Relaxed structures from a DFT study of a Ga dangling bond (backed by two As and one O) near the interface of Al2O3 on Ga-terminated GaAs(001)

They can include metastable forms and reference structures, such as a clean host or a free molecule. Learned potentials proposed many of the starting structures, and made any amorphous part.

A periodic cell (Al56As48Ga56HO95, charge -1), relaxed in r2SCAN:
256
Lattice="11.3358 0 0 0 11.3358 0 -0.0466 0.1965 31.2178" pbc="T T T"
Ga 8.666 8.695 0.166
Ga 2.573 8.817 0.238
Ga 8.163 2.744 0.268
O 1.73 4.082 0.254
Ga 5.794 5.503 0.326
Ga 0.132 11.253 0.315
Ga 5.268 0.469 0.499
Ga 2.864 2.904 0.991
As 9.818 4.289 1.381
As 1.261 7.147 1.471
As 7.067 7.263 1.483
As 4.104 10.05 1.703
As 9.898 10.056 1.738
As 1.339 1.329 1.912
As 6.968 1.456 1.877
As 4.371 4.442 1.956
Ga 8.464 5.737 2.919
Ga 11.225 2.962 2.993
Ga 2.697 5.844 3.042
Ga 5.615 8.602 3.004
Ga 11.301 8.531 3.053
Ga 8.454 0.04 3.2
Ga 5.705 2.964 3.333
Ga 2.788 11.343 3.298
As 1.334 4.345 4.444
As 9.856 7.121 4.44
As 9.852 1.559 4.503
As 4.17 7.226 4.457
As 7.005 9.953 4.527
As 4.208 1.504 4.608
As 7.141 4.43 4.564
As 1.328 9.919 4.58
Ga 11.265 0.095 5.914
Ga 2.746 2.945 5.939
Ga 11.277 5.746 5.904
Ga 5.597 5.8 5.894
Ga 8.452 8.532 5.911
Ga 5.631 0.073 5.984
Ga 8.484 2.95 5.975
Ga 2.796 8.576 5.976
As 1.347 1.497 7.344
As 4.199 4.364 7.315
As 1.364 7.151 7.342
As 7.015 7.166 7.349
As 9.86 9.993 7.312
As 7.051 1.519 7.353
As 9.894 4.346 7.372
As 4.197 10.005 7.378
Ga 2.772 0.09 8.787
Ga 8.468 0.081 8.752
Ga 5.606 2.933 8.755
Ga 11.281 2.907 8.785
Ga 8.438 5.745 8.769
Ga 2.792 5.761 8.766
Ga 5.622 8.592 8.786
Ga 11.298 8.6 8.757
As 1.376 4.333 10.147
As 9.863 7.181 10.141
As 4.202 1.512 10.169
As 9.868 1.478 10.195
As 7.026 4.326 10.189
As 4.185 7.191 10.187
As 1.371 10.001 10.214
As 7.054 10.019 10.155
Ga 11.296 5.767 11.534
Ga 5.633 0.083 11.575
Ga 11.294 0.089 11.649
Ga 2.767 2.923 11.576
Ga 8.425 2.874 11.614
Ga 5.627 5.792 11.591
Ga 8.451 8.587 11.571
Ga 2.802 8.603 11.674
As 9.899 4.324 12.924
As 1.392 1.53 13.038
As 4.164 4.361 12.952
As 1.337 7.129 13.008
As 7.013 7.239 12.993
As 4.298 10.017 13.042
As 9.876 9.967 13.031
As 6.995 1.471 13.052
Ga 8.437 5.718 14.289
Ga 2.892 0.135 14.408
Ga 5.508 2.947 14.397
Ga 11.288 2.984 14.427
Ga 2.765 5.712 14.443
Ga -0.013 8.574 14.477
Ga 8.44 11.354 14.454
Ga 5.631 8.539 14.644
As 6.946 4.395 15.667
As 9.894 1.485 15.786
As 9.854 7.056 15.806
As 1.573 9.972 15.774
As 3.88 7.235 15.919
As 4.111 1.64 15.963
As 1.362 4.312 15.957
As 7.099 10.036 16.05
Ga 6.179 6.627 16.356
Ga 8.227 2.84 16.871
Ga 0.249 0.21 16.953
Ga 5.802 0.418 17.208
Ga 0.162 5.993 17.308
Ga 8.27 8.152 17.297
Ga 2.415 2.717 17.567
Ga 2.621 8.571 17.672
O 6.987 1.766 17.911
O 0.883 7.685 17.934
O 6.745 7.343 18.035
O 1.305 1.252 18.194
O 8.725 3.649 18.446
O 11.165 10.437 18.428
O 4.303 8.398 18.659
O 4.79 11.232 18.696
Al 11.106 8.73 18.823
O 11.261 5.08 18.917
O 9.442 8.037 18.88
O 2.92 3.883 18.958
O 2.304 9.993 19.23
Al 7.553 2.44 19.489
Al 5.801 7.631 19.533
Al 1.113 11.308 19.545
Al 10.03 3.878 19.667
Al 4.001 9.758 19.779
O 6.362 3.788 20.034
Al 5.218 0.782 20.113
Al 4.375 4.018 20.121
Al 1.376 4.759 20.118
O 4.896 6.019 20.17
O 6.925 0.756 20.344
O 0.352 3.171 20.345
O 1.875 6.594 20.278
O 9.116 2.334 20.357
O 7.31 6.919 20.449
O 6.063 9.315 20.482
Al 8.856 7.697 20.57
O 0.005 8.625 20.605
O 4.363 2.22 20.732
O 9.032 4.925 20.845
Al 7.213 5.201 20.786
O 10.889 11.296 20.784
O 1.853 0.886 21.015
Al 3.465 6.689 21.01
O 8.733 9.372 21.131
O 3.827 8.433 21.166
Al 7.331 10.505 21.217
O 4.276 11.009 21.192
O 3.05 4.632 21.271
Al 9.731 1.134 21.37
Al 0.57 7.083 21.401
Al 10.405 9.809 21.593
Al 0.898 2.213 21.673
O 0.301 5.298 21.651
Al 3.388 1.163 21.829
O 9.886 7.145 22.042
Al 5.025 9.276 22.229
O 8.571 0.244 22.25
Al 9.981 5.272 22.379
O 6.731 5.186 22.509
O 10.77 1.853 22.633
O 2.15 2.747 22.837
O 3.542 6.536 22.897
O 6.469 10.331 22.865
Al 2.958 4.485 23.033
O 1.051 7.679 23.02
O 6.03 7.869 23.042
O 6.668 2.107 23.263
O 9.015 3.859 23.31
Al 5.382 6.182 23.318
O 10.744 9.688 23.334
O 3.978 0.845 23.473
Al 7.226 3.791 23.5
O 4.608 4.36 23.62
O 3.72 9.401 23.604
Al 7.653 0.349 23.766
Al 10.645 7.624 23.819
Al 2.654 7.908 23.777
Al 9.836 2.464 24.006
O 10.623 5.828 24.023
Al 7.128 8.869 24.085
O 1.483 0.692 24.29
Al 5.329 1.622 24.276
Al 0.372 10.674 24.476
Al 3.074 10.887 24.466
Al 1.528 2.573 24.617
O 2.009 4.453 24.566
O 8.235 10.197 24.591
O 8.766 7.813 24.681
O 8.755 1.402 24.848
O 11.149 3.087 24.973
O 1.752 9.696 25.026
O 5.286 6.278 25.074
O 6.411 0.504 25.22
O 6.808 4.209 25.15
Al 4.994 4.449 25.402
Al 10.87 4.812 25.396
O 4.676 2.644 25.527
O 2.329 7.185 25.466
Al 9.476 9.383 25.507
O 11.013 8.165 25.575
O 6.102 8.956 25.624
O 10.601 10.779 25.83
Al 2.24 5.466 26.021
O 3.976 11.387 25.952
Al 1.331 8.46 26.228
O 9.386 5.127 26.33
Al 5.845 7.331 26.333
Al 7.787 1.152 26.423
O 2.025 2.308 26.38
Al 5.643 10.523 26.377
Al 8.958 7.096 26.498
Al 3.698 1.725 26.61
O 3.749 4.862 26.65
Al 7.598 4.569 26.704
O 0.619 5.242 26.743
O 7.333 6.502 26.809
O 7.918 2.784 27.045
O 8.868 8.907 27.1
O 4.608 7.229 27.582
Al 10.536 11.087 27.558
O 6.679 11.491 27.618
O 9.074 0.686 27.805
Al 0.861 2.297 27.777
O 6.05 4.525 27.797
O 2.085 9.009 27.755
O 4.83 9.833 27.857
O 0.701 0.552 28.021
O 10.674 3.16 27.993
O 9.939 6.913 27.995
Al 10.402 5.174 28.098
O 4.349 1.678 28.224
Al 4.509 5.534 28.262
Al 9.012 2.655 28.433
Al 3.743 8.533 28.392
O 11.006 9.695 28.51
O 8.632 4.514 28.753
Al 9.652 8.544 28.765
Al 4.831 11.312 28.778
Al 1.422 10.347 28.918
O 1.859 2.835 29.124
O 3.039 5.375 29.126
Al 7.692 11.454 29.223
Al 6.953 4.859 29.289
O 3.02 11.289 29.293
Al 3.135 1.716 29.541
O 0.103 5.346 29.58
O 5.689 6.038 29.728
O 8.424 9.84 29.712
Al 1.714 4.573 29.798
O 8.284 1.846 29.88
O 3.512 8.473 30.07
O 6.01 11.447 30.09
H 10.779 0.953 30.392
O 9.784 7.723 30.467
O 1.172 10.136 30.701
O 6.898 4.218 30.921
O 3.944 1.97 31.059
Ga 10.859 6.257 31.141

A periodic cell (Al56As48Ga56HO95, charge -1), relaxed in r2SCAN:
256
Lattice="11.3358 0 0 0 11.3358 0 -0.0466 0.1965 31.2178" pbc="T T T"
Ga 8.672 8.701 0.159
Ga 2.591 8.83 0.232
Ga 8.17 2.756 0.276
O 1.722 4.08 0.252
Ga 5.799 5.523 0.328
Ga 0.142 11.26 0.308
Ga 5.276 0.481 0.494
Ga 2.866 2.909 0.983
As 9.823 4.305 1.382
As 1.269 7.165 1.469
As 7.07 7.279 1.489
As 4.109 10.067 1.706
As 9.898 10.07 1.73
As 1.339 1.339 1.912
As 6.966 1.471 1.882
As 4.368 4.455 1.947
Ga 8.464 5.75 2.916
Ga 11.223 2.975 2.987
Ga 2.695 5.853 3.035
Ga 11.297 8.545 3.045
Ga 5.613 8.617 3.005
Ga 8.451 0.051 3.195
Ga 5.697 2.98 3.329
Ga 2.784 11.355 3.296
As 1.326 4.36 4.443
As 9.849 7.137 4.437
As 9.845 1.573 4.498
As 4.161 7.238 4.455
As 6.999 9.97 4.527
As 4.198 1.521 4.606
As 7.132 4.446 4.562
As 1.319 9.933 4.577
Ga 11.253 0.109 5.907
Ga 2.732 2.958 5.934
Ga 5.586 5.814 5.891
Ga 11.264 5.759 5.899
Ga 8.44 8.545 5.907
Ga 5.619 0.089 5.978
Ga 8.469 2.961 5.969
Ga 2.779 8.583 5.97
As 1.329 1.512 7.34
As 4.181 4.38 7.312
As 1.342 7.167 7.344
As 6.999 7.184 7.349
As 9.843 10.009 7.307
As 7.033 1.535 7.353
As 9.874 4.364 7.365
As 4.181 10.016 7.366
Ga 8.445 0.091 8.746
Ga 2.752 0.093 8.769
Ga 11.255 2.924 8.775
Ga 5.584 2.951 8.752
Ga 2.77 5.774 8.759
Ga 8.416 5.757 8.766
Ga 5.598 8.611 8.783
Ga 11.268 8.614 8.756
As 1.349 4.348 10.138
As 9.829 7.2 10.149
As 4.179 1.511 10.152
As 9.836 1.497 10.184
As 6.998 4.35 10.191
As 4.16 7.21 10.184
As 1.344 10.018 10.206
As 7.03 10.033 10.161
Ga 2.735 2.915 11.543
Ga 11.267 5.779 11.534
Ga 5.615 0.105 11.58
Ga 11.261 0.109 11.631
Ga 8.388 2.884 11.612
Ga 5.585 5.807 11.599
Ga 8.419 8.605 11.592
Ga 2.76 8.608 11.666
As 4.125 4.346 12.906
As 9.86 4.34 12.909
As 1.344 1.555 13.021
As 1.3 7.147 13.021
As 6.982 7.246 13.018
As 4.242 10.045 13.024
As 9.841 9.999 13.017
As 6.962 1.495 13.07
Ga 8.407 5.716 14.281
Ga 2.85 0.176 14.395
Ga 5.495 3.016 14.398
Ga 11.245 3.014 14.419
Ga 2.745 5.691 14.394
Ga 11.258 8.6 14.465
Ga 8.396 11.351 14.46
Ga 5.577 8.619 14.574
As 6.888 4.503 15.685
As 1.541 9.977 15.728
As 9.835 1.525 15.761
As 4.173 7.01 15.786
As 9.767 7.08 15.782
As 4.075 1.684 15.917
As 1.306 4.363 15.944
As 7.086 9.992 16.048
Ga 0.165 0.204 16.924
Ga 8.143 2.893 16.871
Ga 5.735 0.401 17.152
Ga 2.728 8.28 17.228
Ga 0.064 6.053 17.295
Ga 8.269 8.11 17.402
Ga 2.333 2.723 17.541
Ga 5.422 5.618 17.563
O 0.965 7.674 17.837
O 6.923 1.766 17.874
O 6.661 7.403 18.016
O 1.238 1.27 18.136
O 8.615 3.692 18.449
O 10.987 10.552 18.393
O 4.65 11.194 18.533
O 3.926 8.439 18.592
O 9.613 8.127 18.781
Al 0.084 8.882 18.844
O 11.16 5.115 18.892
O 2.736 3.785 19.051
Al 7.459 2.391 19.499
O 1.782 9.925 19.496
Al 0.913 0.126 19.567
Al 9.925 3.854 19.661
Al 6.173 7.709 19.705
Al 3.456 9.545 19.848
Al 5.166 0.515 20.01
Al 4.391 3.746 20.028
Al 1.267 4.73 19.995
O 6.332 3.753 20.129
O 6.868 0.655 20.299
O 9.066 2.247 20.263
O 0.25 3.145 20.275
O 1.935 6.472 20.311
O 7.674 6.93 20.372
O 5.28 6.349 20.462
Al 9.193 7.756 20.517
O 4.364 2.021 20.598
O 11.225 8.489 20.629
O 6.143 9.29 20.556
Al 7.174 5.276 20.807
O 10.852 11.303 20.809
O 9.02 4.813 20.913
O 1.79 0.983 20.98
Al 3.595 6.585 20.996
O 4.119 10.853 21.099
O 3.701 8.381 21.212
O 8.798 9.37 21.175
O 3.454 4.655 21.251
Al 7.382 10.491 21.256
Al 9.709 1.161 21.377
Al 0.627 6.992 21.452
Al 10.449 9.816 21.636
Al 3.361 1.086 21.749
Al 0.881 2.322 21.668
O 0.345 5.2 21.658
O 9.966 7.068 22.102
Al 5 9.27 22.174
O 8.554 0.275 22.258
Al 9.99 5.217 22.405
O 10.758 1.907 22.615
O 6.825 5.247 22.559
O 2.174 2.829 22.781
O 3.568 6.481 22.923
O 6.446 10.356 22.867
Al 3.091 4.499 23
O 1.088 7.66 23.035
O 6.022 7.893 23.03
O 6.698 2.116 23.275
Al 5.436 6.19 23.304
O 4.003 0.834 23.392
O 9.03 3.858 23.385
O 10.803 9.726 23.353
Al 7.235 3.811 23.52
O 4.721 4.334 23.633
O 3.725 9.396 23.593
Al 7.657 0.371 23.78
Al 10.68 7.566 23.845
Al 2.706 7.873 23.752
Al 9.86 2.464 24.041
O 10.694 5.778 24.047
Al 7.109 8.901 24.059
O 1.523 0.732 24.247
Al 5.33 1.629 24.245
Al 3.099 10.893 24.441
Al 0.411 10.716 24.494
Al 1.589 2.615 24.594
O 2.123 4.449 24.557
O 8.254 10.19 24.556
O 8.821 7.802 24.686
O 8.78 1.395 24.875
O 11.201 3.08 24.98
O 5.32 6.287 25.069
O 1.781 9.757 25.07
O 6.427 0.519 25.222
O 6.839 4.205 25.186
Al 5.032 4.454 25.413
Al 10.897 4.789 25.433
O 4.682 2.643 25.509
O 2.373 7.201 25.462
Al 9.509 9.389 25.476
O 11.059 8.169 25.576
O 6.122 8.967 25.621
O 10.615 10.799 25.828
O 4.006 11.402 25.917
Al 2.289 5.475 26.007
Al 1.374 8.477 26.219
Al 5.872 7.339 26.33
Al 7.799 1.171 26.437
O 2.051 2.31 26.372
O 9.42 5.126 26.361
Al 5.66 10.536 26.367
Al 8.986 7.115 26.496
Al 3.717 1.727 26.599
Al 7.626 4.58 26.724
O 3.792 4.876 26.668
O 0.674 5.233 26.746
O 7.363 6.515 26.816
O 7.945 2.795 27.073
O 8.905 8.93 27.087
O 4.639 7.242 27.589
Al 10.549 11.093 27.556
O 6.691 11.502 27.623
O 9.088 0.692 27.826
Al 0.883 2.308 27.762
O 6.088 4.538 27.826
O 2.105 9.011 27.766
O 4.84 9.85 27.845
O 0.716 0.563 28.016
O 10.697 3.169 28
O 9.962 6.928 27.998
Al 10.417 5.186 28.112
O 4.371 1.684 28.215
Al 4.547 5.547 28.274
Al 3.767 8.544 28.393
Al 9.041 2.663 28.455
O 11.024 9.712 28.52
O 8.669 4.525 28.791
Al 9.673 8.559 28.759
Al 4.856 11.324 28.772
Al 1.44 10.36 28.912
O 1.88 2.847 29.114
O 3.099 5.367 29.172
Al 7.713 11.464 29.223
Al 6.99 4.884 29.31
O 3.041 11.299 29.289
Al 3.155 1.727 29.529
O 0.135 5.368 29.579
O 5.735 6.077 29.738
O 8.434 9.844 29.71
Al 1.741 4.581 29.796
O 8.303 1.855 29.898
O 3.545 8.485 30.076
O 6.027 11.457 30.093
H 10.791 0.961 30.387
O 9.796 7.732 30.469
O 1.192 10.15 30.701
O 6.904 4.231 30.937
O 3.951 1.98 31.056
Ga 10.876 6.269 31.137

A periodic cell (Al56As48Ga56HO95, net moment 1 μB), relaxed in r2SCAN:
256
Lattice="11.3358 0 0 0 11.3358 0 -0.0466 0.1965 31.2178" pbc="T T T"
Ga 8.666 8.696 0.167
Ga 2.574 8.818 0.241
Ga 8.163 2.743 0.267
O 1.734 4.088 0.255
Ga 5.793 5.502 0.327
Ga 0.131 11.253 0.316
Ga 5.268 0.471 0.5
Ga 2.864 2.905 0.991
As 9.816 4.29 1.385
As 1.26 7.149 1.476
As 7.064 7.265 1.485
As 4.102 10.054 1.708
As 9.896 10.059 1.741
As 1.337 1.332 1.915
As 6.967 1.459 1.88
As 4.37 4.443 1.959
Ga 8.461 5.74 2.918
Ga 11.223 2.965 2.993
Ga 2.696 5.845 3.041
Ga 5.611 8.605 3.005
Ga 11.298 8.534 3.053
Ga 8.452 0.043 3.2
Ga 5.704 2.967 3.334
Ga 2.786 11.347 3.299
As 1.331 4.349 4.449
As 9.852 7.125 4.444
As 9.85 1.562 4.507
As 4.165 7.229 4.463
As 7.001 9.957 4.531
As 4.206 1.508 4.612
As 7.138 4.434 4.569
As 1.324 9.923 4.584
Ga 11.262 0.099 5.912
Ga 2.742 2.948 5.937
Ga 5.595 5.805 5.893
Ga 11.273 5.75 5.903
Ga 8.448 8.536 5.909
Ga 5.629 0.077 5.983
Ga 8.48 2.954 5.975
Ga 2.789 8.578 5.977
As 1.343 1.501 7.349
As 4.194 4.369 7.318
As 9.854 9.998 7.314
As 7.047 1.525 7.361
As 9.889 4.352 7.376
As 1.355 7.157 7.352
As 7.011 7.172 7.355
As 4.194 10.007 7.38
Ga 8.465 0.085 8.75
Ga 2.769 0.091 8.78
Ga 5.601 2.944 8.753
Ga 11.274 2.913 8.781
Ga 8.433 5.749 8.769
Ga 2.788 5.765 8.762
Ga 5.617 8.598 8.786
Ga 11.283 8.605 8.759
As 1.369 4.339 10.148
As 4.198 1.515 10.168
As 9.862 1.484 10.199
As 7.021 4.337 10.2
As 4.183 7.195 10.194
As 9.846 7.189 10.159
As 1.362 10.007 10.214
As 7.052 10.023 10.165
Ga 11.292 5.773 11.532
Ga 5.641 0.101 11.569
Ga 11.29 0.097 11.644
Ga 2.755 2.919 11.563
Ga 8.417 2.877 11.613
Ga 5.618 5.797 11.6
Ga 8.44 8.6 11.593
Ga 2.783 8.598 11.662
As 9.898 4.324 12.922
As 4.157 4.353 12.941
As 1.383 1.538 13.042
As 1.329 7.131 13.023
As 6.995 7.25 13.032
As 4.265 10.049 13.017
As 9.879 9.976 13.038
As 6.997 1.474 13.075
Ga 8.465 5.74 14.268
Ga 2.882 0.154 14.415
Ga 5.481 2.941 14.389
Ga 11.288 2.992 14.428
Ga 2.759 5.689 14.421
Ga -0.022 8.584 14.482
Ga 8.44 11.341 14.464
Ga 5.564 8.613 14.581
As 6.972 4.394 15.623
As 9.891 1.488 15.786
As 9.847 7.055 15.817
As 1.576 9.975 15.773
As 3.883 7.263 15.871
As 4.121 1.634 15.97
As 1.365 4.318 15.961
As 7.094 9.999 16.057
Ga 6.013 6.439 16.468
Ga 8.245 2.854 16.887
Ga 0.245 0.21 16.964
Ga 5.813 0.407 17.219
Ga 0.169 5.995 17.318
Ga 8.284 8.144 17.327
Ga 2.421 2.716 17.579
Ga 2.62 8.622 17.702
O 7.004 1.765 17.892
O 0.898 7.694 17.922
O 6.738 7.29 17.976
O 1.312 1.248 18.19
O 8.721 3.677 18.447
O 11.179 10.428 18.429
O 4.317 8.411 18.624
O 4.791 11.247 18.698
Al 11.115 8.725 18.831
O 11.264 5.087 18.92
O 9.444 8.035 18.88
O 2.935 3.885 18.951
O 2.326 9.991 19.226
Al 7.551 2.431 19.491
Al 5.804 7.625 19.518
Al 1.123 11.305 19.554
Al 10.035 3.878 19.67
Al 4.038 9.759 19.78
O 6.364 3.786 20.023
Al 5.214 0.791 20.125
Al 4.378 4.017 20.124
Al 1.377 4.765 20.131
O 4.892 6.022 20.139
O 6.925 0.764 20.331
O 9.13 2.322 20.328
O 0.363 3.172 20.337
O 1.876 6.6 20.281
O 7.316 6.91 20.405
O 6.074 9.319 20.435
Al 8.859 7.691 20.581
O 0.005 8.62 20.606
O 4.362 2.226 20.739
O 9.038 4.92 20.845
Al 7.223 5.194 20.781
O 10.895 11.291 20.779
O 1.859 0.884 21.008
Al 3.47 6.686 21.012
O 3.858 8.427 21.144
O 8.736 9.368 21.125
Al 7.334 10.505 21.207
O 4.282 11.009 21.192
O 3.055 4.638 21.269
Al 9.737 1.133 21.363
Al 0.57 7.081 21.412
Al 10.405 9.809 21.599
Al 0.903 2.213 21.67
O 0.302 5.294 21.651
Al 3.385 1.169 21.843
O 9.885 7.138 22.04
O 8.571 0.244 22.236
Al 5.024 9.272 22.242
Al 9.983 5.265 22.387
O 6.735 5.187 22.498
O 10.772 1.859 22.622
O 2.165 2.736 22.828
O 6.471 10.325 22.846
O 3.547 6.542 22.892
Al 2.967 4.481 23.035
O 1.051 7.675 23.025
O 6.04 7.865 23.031
O 6.669 2.105 23.259
O 9.014 3.855 23.304
Al 5.387 6.181 23.322
O 10.751 9.687 23.333
O 3.986 0.836 23.475
Al 7.224 3.79 23.499
O 4.618 4.364 23.617
O 3.719 9.394 23.597
Al 7.659 0.345 23.762
Al 10.645 7.62 23.831
Al 2.65 7.904 23.791
Al 9.839 2.462 24.004
O 10.627 5.823 24.023
Al 7.138 8.859 24.087
O 1.487 0.686 24.285
Al 5.335 1.614 24.281
Al 0.378 10.668 24.482
Al 3.078 10.882 24.47
Al 1.534 2.568 24.62
O 2.018 4.445 24.562
O 8.244 10.189 24.575
O 8.771 7.808 24.68
O 8.76 1.397 24.841
O 11.154 3.086 24.965
O 1.758 9.688 25.028
O 6.812 4.212 25.147
O 5.288 6.281 25.075
O 6.42 0.495 25.215
Al 5 4.448 25.406
Al 10.869 4.808 25.401
O 4.679 2.642 25.523
O 2.328 7.178 25.47
Al 9.477 9.382 25.511
O 11.016 8.165 25.577
O 6.106 8.953 25.62
O 10.603 10.777 25.832
Al 2.242 5.458 26.024
O 3.983 11.385 25.951
Al 1.333 8.456 26.237
O 9.387 5.128 26.329
Al 5.846 7.331 26.338
Al 7.793 1.148 26.423
O 2.028 2.304 26.379
Al 5.649 10.519 26.381
Al 8.958 7.093 26.504
Al 3.702 1.724 26.611
O 3.752 4.857 26.648
Al 7.6 4.567 26.707
O 0.621 5.237 26.742
O 7.333 6.501 26.81
O 7.922 2.781 27.039
O 8.866 8.905 27.1
O 4.608 7.227 27.583
Al 10.54 11.088 27.56
O 6.685 11.488 27.616
O 9.078 0.687 27.805
Al 0.863 2.297 27.78
O 6.049 4.523 27.794
O 2.088 9.008 27.76
O 4.832 9.83 27.858
O 0.704 0.551 28.023
O 10.675 3.16 27.992
O 9.941 6.912 27.998
Al 10.4 5.171 28.103
O 4.351 1.674 28.226
Al 4.507 5.532 28.262
Al 9.013 2.651 28.431
Al 3.745 8.529 28.397
O 11.007 9.694 28.509
O 8.628 4.511 28.749
Al 9.653 8.544 28.769
Al 4.827 11.306 28.783
Al 1.423 10.346 28.922
O 1.861 2.836 29.126
O 3.029 5.383 29.115
Al 7.691 11.453 29.225
Al 6.95 4.854 29.289
O 3.021 11.287 29.299
Al 3.136 1.716 29.543
O 0.099 5.343 29.585
O 5.683 6.03 29.729
O 8.425 9.839 29.714
Al 1.712 4.575 29.798
O 8.283 1.846 29.88
O 3.517 8.475 30.076
O 6.01 11.446 30.091
H 10.779 0.955 30.395
O 9.784 7.723 30.472
O 1.171 10.135 30.706
O 6.9 4.219 30.924
O 3.943 1.972 31.063
Ga 10.858 6.258 31.143
